Relaxed structures: P42/mnm MgF2(100) on Fd-3m Si(110)

3 cells of MgF2(100) on 2 of Si(110), with [01-1] along [001]; the film is strained by +3.6% and −3.3% in the plane and +0.6% along its normal. The learned potential PET-MAD placed the film on the substrate, for up to three pairs of terminations. DFT then relaxed up to 6 Å on each side of the interface, with the rest of the substrate held and the rest of the film rigid, and the same atoms of each slab alone.

The interface (48 F, 4 H, 24 Mg and 48 Si atoms), relaxed in r2SCAN+rVV10:
124
Lattice="0 5.431 0 -7.6806 0 0 0 0 56" pbc="T T F"
H -7.673 2.223 6.924
H -3.832 2.223 6.924
H -5.749 4.58 6.924
H -1.909 4.58 6.924
Si -5.753 0.02 8.14
Si -1.913 0.02 8.14
Si -7.672 1.355 8.141
Si -3.832 1.355 8.141
Si -7.675 2.723 10.04
Si -3.835 2.723 10.04
Si -5.754 4.077 10.039
Si -1.914 4.077 10.039
Si -5.758 0.004 11.954
Si -1.918 0.004 11.954
Si -7.677 1.359 11.953
Si -3.836 1.359 11.953
Si -3.84 2.716 13.867
Si 0 2.716 13.867
Si -5.76 4.073 13.867
Si -1.92 4.073 13.867
Si -5.76 0 15.788
Si -1.92 0 15.788
Si -3.84 1.358 15.788
Si 0 1.358 15.788
Si -3.84 2.716 17.708
Si 0 2.716 17.708
Si -5.76 4.073 17.708
Si -1.92 4.073 17.708
Si -5.76 0 19.628
Si -1.92 0 19.628
Si -3.84 1.358 19.628
Si 0 1.358 19.628
Si -3.84 2.716 21.548
Si 0 2.716 21.548
Si -5.76 4.073 21.548
Si -1.92 4.073 21.548
Si -5.76 0 23.468
Si -1.92 0 23.468
Si -3.84 1.358 23.468
Si 0 1.358 23.468
Si -3.827 2.736 25.369
Si -0.021 2.694 25.406
Si -5.778 4.051 25.38
Si -1.908 4.093 25.411
Si -3.825 1.321 27.239
Si -5.778 0.044 27.253
Si -0.022 1.372 27.358
Si -1.924 5.389 27.384
Si -5.799 4 29.042
Si -3.807 2.756 29.06
Si -7.67 2.658 29.322
Si -1.907 4.104 29.367
F -4.109 1.747 30.431
F -5.67 4.916 30.532
F -1.899 2.184 31.747
Mg -4.896 0.651 31.881
Mg -0.002 2.3 31.913
Mg -2.307 4.065 31.967
F -5.798 2.191 32.623
F -3.216 0.226 32.706
F -0.508 4.045 32.74
F -5.721 4.928 33.294
F -3.297 3.172 33.411
F -0.452 1.246 33.474
Mg -2.397 1.459 34.072
Mg -5.035 3.239 34.214
Mg -7.518 5.033 34.267
F -4.259 1.541 35.003
F -1.7 5.203 35.042
F -6.795 3.38 35.071
F -1.673 2.5 35.599
F -6.789 0.658 35.7
F -4.271 4.279 35.68
Mg -4.994 0.512 36.523
Mg -7.554 2.322 36.523
Mg -2.434 4.133 36.523
F -3.205 0.322 37.417
F -5.766 2.133 37.417
F -0.645 3.943 37.417
F -0.647 1.226 37.933
F -3.207 3.036 37.933
F -5.767 4.846 37.933
Mg -2.434 1.417 38.829
Mg -4.994 3.228 38.829
Mg -7.554 5.038 38.829
F -4.222 1.607 39.724
F -6.782 3.418 39.724
F -1.662 5.228 39.724
F -6.783 0.702 40.241
F -1.663 2.512 40.241
F -4.223 4.322 40.241
Mg -4.994 0.512 41.135
Mg -7.554 2.322 41.135
Mg -2.434 4.133 41.135
F -3.205 0.322 42.029
F -5.766 2.133 42.029
F -0.645 3.943 42.029
F -0.647 1.226 42.545
F -3.207 3.036 42.545
F -5.767 4.846 42.545
Mg -2.434 1.417 43.441
Mg -4.994 3.228 43.441
Mg -7.554 5.038 43.441
F -4.236 1.584 44.32
F -6.796 3.395 44.32
F -1.675 5.205 44.32
F -6.798 0.675 44.894
F -1.678 2.485 44.894
F -4.238 4.296 44.894
Mg -4.992 0.513 45.765
Mg -7.553 2.323 45.765
Mg -2.432 4.134 45.765
F -3.169 0.374 46.619
F -5.729 2.184 46.619
F -0.609 3.994 46.619
F -0.578 1.324 47.289
F -3.138 3.135 47.289
F -5.698 4.945 47.289
Mg -2.47 1.363 48.126
Mg -5.03 3.173 48.126
Mg -7.59 4.984 48.126
F -4.104 1.766 49.066
F -6.664 3.577 49.066
F -1.543 5.387 49.066

The strained slab of P42/mnm MgF2(100) alone (48 F and 24 Mg atoms), relaxed in r2SCAN+rVV10:
72
Lattice="0 5.431 0 -7.6806 0 0 0 0 32" pbc="T T F"
F -6.683 0.831 6.933
F -1.563 2.641 6.933
F -4.123 4.451 6.933
Mg -5.041 0.437 7.854
Mg -7.601 2.248 7.854
Mg -2.481 4.058 7.854
F -3.148 0.399 8.693
F -5.708 2.21 8.693
F -0.588 4.02 8.693
F -0.619 1.26 9.362
F -3.179 3.071 9.362
F -5.739 4.881 9.362
Mg -2.44 1.401 10.21
Mg -5 3.211 10.21
Mg -7.561 5.021 10.21
F -4.246 1.562 11.086
F -6.806 3.373 11.086
F -1.686 5.183 11.086
F -6.805 0.66 11.66
F -1.684 2.47 11.66
F -4.245 4.281 11.66
Mg -5.004 0.492 12.541
Mg -7.564 2.302 12.541
Mg -2.444 4.112 12.541
F -3.215 0.302 13.435
F -5.776 2.112 13.435
F -0.655 3.922 13.435
F -0.657 1.205 13.951
F -3.217 3.016 13.951
F -5.777 4.826 13.951
Mg -2.444 1.397 14.847
Mg -5.004 3.207 14.847
Mg -7.564 5.017 14.847
F -4.232 1.587 15.742
F -6.792 3.397 15.742
F -1.672 5.208 15.742
F -6.793 0.681 16.259
F -1.673 2.492 16.259
F -4.233 4.302 16.259
Mg -5.004 0.492 17.153
Mg -7.564 2.302 17.153
Mg -2.444 4.112 17.153
F -3.215 0.302 18.047
F -5.776 2.112 18.047
F -0.655 3.922 18.047
F -0.657 1.205 18.563
F -3.217 3.016 18.563
F -5.777 4.826 18.563
Mg -2.444 1.397 19.459
Mg -5.004 3.207 19.459
Mg -7.564 5.017 19.459
F -4.246 1.564 20.338
F -6.806 3.374 20.338
F -1.686 5.185 20.338
F -6.808 0.655 20.912
F -1.688 2.465 20.912
F -4.248 4.275 20.912
Mg -5.003 0.492 21.783
Mg -7.563 2.303 21.783
Mg -2.442 4.113 21.783
F -3.179 0.353 22.637
F -5.739 2.164 22.637
F -0.619 3.974 22.637
F -0.588 1.304 23.307
F -3.148 3.114 23.307
F -5.708 4.924 23.307
Mg -2.48 1.342 24.144
Mg -5.04 3.153 24.144
Mg -7.6 4.963 24.144
F -4.114 1.746 25.084
F -6.674 3.556 25.084
F -1.554 5.367 25.084
